Relaxed surfaces of Ba3As2O8 (R-3m)

Miller indices refer to the conventional cell with roughly a = 5.8 Å, c = 21.3 Å. A slab's termination, or an adsorbate's site, needn't be the most stable one. Unless it was free, the lattice is the bulk crystal's, which may come from another functional.

A (0001) slab (4 As, 6 Ba and 16 O atoms), relaxed in r2SCAN:
26
Lattice="5.7832 0 0 -2.8916 5.0084 0 0 0 28.3145" pbc="T T F"
Ba 0 0 8.05
O 2.892 0.083 8.456
O 1.518 2.463 8.456
O 4.266 2.463 8.456
As 2.892 1.669 9.049
O 0 0 10.505
Ba 0 3.339 10.56
O 2.892 1.669 10.742
As 0 0 12.197
O 0 1.6 12.751
O -1.506 4.208 12.751
O 1.506 4.208 12.751
Ba 2.892 1.669 13.315
Ba 0 3.339 15
O 1.386 0.8 15.563
O 4.397 0.8 15.563
O 2.892 3.408 15.563
As 0 0 16.118
O 0 3.339 17.573
O 0 0 17.81
Ba 2.892 1.669 17.754
As 0 3.339 19.265
O -1.374 2.546 19.859
O 1.374 2.546 19.859
O 0 4.925 19.859
Ba 0 0 20.265

A (01-15) slab (8 As, 12 Ba and 32 O atoms), relaxed in r2SCAN:
52
Lattice="5.7832 0 0 2.8916 10.9567 0 0 0 27.8707" pbc="T T F"
O 5.783 4.474 8.018
O 1.446 1.232 8.198
O 4.338 1.232 8.198
O 5.783 7.303 8.565
Ba 2.892 3.319 8.915
As 5.783 0.983 9.008
As 5.783 5.692 9.15
Ba 5.783 10.126 9.148
Ba 2.892 7.611 9.239
O 2.892 10.243 9.386
O 4.376 5.492 10.118
O 7.191 5.492 10.118
O 5.783 1.842 10.47
O 2.892 0.548 11.271
O 4.396 8.421 11.285
O 7.17 8.421 11.285
O 2.892 3.314 11.684
Ba 5.783 3.785 12.167
As 5.783 8.174 12.234
Ba 2.892 10.514 12.289
As 2.892 1.78 12.417
Ba 2.892 6.12 12.481
O 5.783 6.576 12.813
O 1.518 1.612 13.405
O 4.265 1.612 13.405
O 5.783 9.246 13.528
O 2.892 7.871 14.342
O 1.518 4.549 14.466
O 4.265 4.549 14.466
O 2.892 10.541 15.058
Ba 2.892 0.04 15.39
As 2.892 4.381 15.453
Ba 5.783 6.603 15.582
As 2.892 8.944 15.637
Ba 5.783 2.376 15.704
O 2.892 2.847 16.186
O 2.892 5.613 16.6
O 4.279 8.697 16.586
O 7.288 8.697 16.586
O 5.783 4.319 17.401
O 1.408 0.669 17.753
O 4.376 0.669 17.753
O 5.783 6.874 18.484
Ba 5.783 9.506 18.632
As 5.783 0.468 18.721
Ba 2.892 6.991 18.723
As 5.783 5.178 18.862
Ba 2.892 2.842 18.956
O 2.892 9.814 19.306
O 1.446 4.928 19.673
O 4.338 4.928 19.673
O 5.783 1.687 19.853
